Relaxed point defects in Th5Si3 (P63/mcm)

Each is one defect in a periodic cell, named by the atoms that it adds and removes. Nearby atoms may have rearranged, and its site needn't be the most stable one. Unless it was free, the lattice is the bulk crystal's, which may come from another functional.

One Th vacancy (Si18Th29), relaxed in r2SCAN:
47
Lattice="8.8963 0 -6.3318 -4.4482 7.7044 -6.3318 4.4482 7.7044 6.3318" pbc="T T T"
Si 7.159 2.889 -7.959
Si 7.164 12.449 -7.977
Si -1.06 7.7 -7.896
Th 2.158 7.71 -7.93
Th 5.58 9.705 -7.942
Th 5.67 5.624 -7.813
Th 0 5.136 -6.299
Th 0.057 10.239 -6.332
Th 7.705 2.099 -4.851
Th 6.861 7.687 -4.851
Si 6.139 10.641 -4.768
Si 1.698 12.476 -4.768
Si 1.698 2.98 -4.687
Si 6.082 4.756 -4.704
Th 3.282 5.724 -4.721
Th -2.149 7.685 -4.721
Si 1.018 7.684 -4.687
Si 9.974 7.764 -4.704
Th 3.298 9.685 -4.734
Th 7.756 13.423 -4.734
Th 8.896 5.136 -3.337
Th 4.448 2.552 -3.166
Th 0.014 10.281 -3.166
Th 8.883 10.281 -3.166
Th 4.448 12.841 -3.166
Th 0 5.136 -2.995
Si 7.199 2.98 -1.645
Si 2.814 4.756 -1.628
Th 5.615 5.724 -1.61
Si 7.878 7.684 -1.645
Th 11.046 7.685 -1.61
Si -1.078 7.764 -1.628
Th 5.598 9.685 -1.598
Si 2.757 10.641 -1.564
Si 7.199 12.476 -1.564
Th 1.14 13.423 -1.598
Th 1.191 2.099 -1.481
Th 2.035 7.687 -1.481
Th 8.896 5.136 -0.033
Th 8.839 10.239 0
Th 0 10.339 0
Th 3.226 5.624 1.481
Si 1.737 2.889 1.628
Th 6.738 7.71 1.598
Si 9.956 7.7 1.564
Th 3.316 9.705 1.61
Si 1.732 12.449 1.645

One Si vacancy (Si17Th30), relaxed in r2SCAN:
47
Lattice="8.8963 0 -6.3318 -4.4482 7.7044 -6.3318 4.4482 7.7044 6.3318" pbc="T T T"
Th 2.171 7.704 -8.034
Si 7.194 2.95 -7.936
Th 5.606 5.707 -7.919
Si -1.004 7.704 -7.885
Th 5.606 9.702 -7.919
Si 7.194 12.458 -7.936
Th 4.429 2.593 -6.336
Th 8.885 5.136 -6.336
Th 8.885 10.272 -6.336
Th 4.429 12.816 -6.336
Th 7.744 2.001 -4.764
Si 1.702 2.957 -4.752
Th 6.744 7.704 -4.756
Si 1.702 12.452 -4.752
Th 7.744 13.408 -4.764
Si 6.11 4.761 -4.749
Th 3.275 5.72 -4.74
Th -2.119 7.704 -4.75
Si 9.913 7.704 -4.72
Th 3.275 9.689 -4.74
Si 6.11 10.648 -4.749
Th 4.443 2.579 -3.165
Th 8.882 5.129 -3.173
Th 8.882 10.28 -3.173
Th 4.443 12.83 -3.165
Th 0.012 5.129 -3.131
Th 0.012 10.28 -3.131
Th 1.163 1.995 -1.576
Si 7.19 2.946 -1.593
Si 2.746 4.753 -1.559
Th 5.598 5.711 -1.591
Si -1.011 7.704 -1.613
Si 7.854 7.704 -1.587
Th 11.024 7.704 -1.592
Th 5.598 9.698 -1.591
Si 2.746 10.656 -1.559
Si 7.19 12.463 -1.593
Th 1.163 13.414 -1.576
Th 2.175 7.704 -1.467
Th 4.471 2.569 -0.028
Th 4.471 12.84 -0.028
Si 9.923 7.704 1.539
Si 1.714 2.944 1.576
Th 3.295 5.707 1.58
Th 6.77 7.704 1.587
Th 3.295 9.702 1.58
Si 1.714 12.465 1.576
